Relaxed surfaces of Li2Pt3As (R-3m)

Miller indices refer to the conventional cell with roughly a = 5.5 Å, c = 11.6 Å. A slab's termination, or an adsorbate's site, needn't be the most stable one. Unless it was free, the lattice is the bulk crystal's, which may come from another functional.

A (0001) slab (4 As, 8 Li and 12 Pt atoms), relaxed in RPBE with the first 6 atoms held:
24
Lattice="5.4986 0 0 0 9.5238 0 0 0 21.9952" pbc="T T F"
Li 2.749 1.587 10.493
Li 0 6.349 10.493
As 0 3.175 10.998
As 2.749 7.937 10.998
Li 0 0 11.503
Li 2.749 4.762 11.503
As 0 0.008 7.153
Li 2.749 1.755 7.876
Li 0 6.337 7.946
Pt 0 1.737 8.865
Pt 1.413 8.78 8.983
Pt 4.086 8.78 8.983
Pt 1.414 4.067 9.17
Pt 4.084 4.067 9.17
Pt 2.749 6.331 9.162
Pt 0 4.78 12.833
Pt 1.335 7.044 12.825
Pt 4.164 7.044 12.825
Pt 1.337 2.331 13.012
Pt 4.162 2.331 13.012
Pt 2.749 9.374 13.13
Li 2.749 4.774 14.049
Li 0 9.356 14.119
As 2.749 1.579 14.842

A (0001) slab (4 As, 8 Li and 12 Pt atoms), relaxed in RPBE with the first 13 atoms held:
24
Lattice="5.4986 0 0 0 9.5238 0 0 0 21.9952" pbc="T T F"
As 0 0.008 5.903
Li 2.749 1.755 6.626
Li 0 6.337 6.696
Pt 0 1.737 7.615
Pt 1.413 8.78 7.733
Pt 4.086 8.78 7.733
Pt 1.414 4.067 7.92
Pt 4.084 4.067 7.92
Pt 2.749 6.331 7.912
Li 2.749 1.587 9.243
Li 0 6.349 9.243
As 0 3.175 9.748
As 2.749 7.937 9.748
Li 0 0.026 10.012
Li 2.749 4.794 10.167
Pt 0 4.774 11.581
Pt 1.335 7.036 11.563
Pt 4.163 7.036 11.563
Pt 1.336 2.321 11.748
Pt 4.162 2.321 11.748
Pt 2.749 9.372 11.864
Li 2.749 4.761 12.75
Li 0 9.356 12.742
As 2.749 1.578 13.578

A (0001) slab with H added as an adsorbate (4 As, 1 H, 8 Li and 12 Pt atoms), relaxed in RPBE with the first 13 atoms held:
25
Lattice="5.4986 0 0 0 9.5238 0 0 0 21.9952" pbc="T T F"
As 0 0.008 5.903
Li 2.749 1.755 6.626
Li 0 6.337 6.696
Pt 0 1.737 7.615
Pt 1.413 8.78 7.733
Pt 4.086 8.78 7.733
Pt 1.414 4.067 7.92
Pt 4.084 4.067 7.92
Pt 2.749 6.331 7.912
Li 2.749 1.587 9.243
Li 0 6.349 9.243
As 0 3.175 9.748
As 2.749 7.937 9.748
Li 0.002 0.001 10.006
Li 2.749 4.789 10.156
Pt 5.497 4.75 11.607
Pt 1.349 7.069 11.578
Pt 4.15 7.07 11.578
Pt 1.338 2.319 11.747
Pt 4.161 2.319 11.746
Pt 2.748 9.405 11.872
Li 2.748 4.735 12.732
H 0 6.321 12.657
Li 5.498 9.448 12.728
As 2.751 1.616 13.588

A (0001) slab with H added as an adsorbate (4 As, 1 H, 8 Li and 12 Pt atoms), relaxed in RPBE with the first 13 atoms held:
25
Lattice="5.4986 0 0 0 9.5238 0 0 0 21.9952" pbc="T T F"
As 0 0.008 5.903
Li 2.749 1.755 6.626
Li 0 6.337 6.696
Pt 0 1.737 7.615
Pt 1.413 8.78 7.733
Pt 4.086 8.78 7.733
Pt 1.414 4.067 7.92
Pt 4.084 4.067 7.92
Pt 2.749 6.331 7.912
Li 2.749 1.587 9.243
Li 0 6.349 9.243
As 0 3.175 9.748
As 2.749 7.937 9.748
Li 0 9.503 10.011
Li 2.749 4.807 10.162
Pt 0 4.807 11.529
Pt 1.355 7.102 11.619
Pt 4.144 7.102 11.619
Pt 1.338 2.385 11.769
Pt 4.161 2.385 11.769
Pt 2.749 9.48 11.809
Li 2.749 4.804 12.736
H 0 7.148 12.773
Li 0 9.5 12.751
As 2.749 1.63 13.592

A (0001) slab with H added as an adsorbate (4 As, 1 H, 8 Li and 12 Pt atoms), relaxed in RPBE with the first 13 atoms held:
25
Lattice="5.4986 0 0 0 9.5238 0 0 0 21.9952" pbc="T T F"
As 0 0.008 5.903
Li 2.749 1.755 6.626
Li 0 6.337 6.696
Pt 0 1.737 7.615
Pt 1.413 8.78 7.733
Pt 4.086 8.78 7.733
Pt 1.414 4.067 7.92
Pt 4.084 4.067 7.92
Pt 2.749 6.331 7.912
Li 2.749 1.587 9.243
Li 0 6.349 9.243
As 0 3.175 9.748
As 2.749 7.937 9.748
Li 0 9.521 10.014
Li 2.749 4.793 10.166
Pt 0 4.793 11.544
Pt 1.316 7.058 11.619
Pt 4.182 7.058 11.619
Pt 1.328 2.333 11.747
Pt 4.17 2.333 11.747
Pt 2.749 9.434 11.94
H 2.749 7.684 12.621
Li 2.749 4.771 12.75
Li 0 9.411 12.754
As 2.749 1.711 13.603
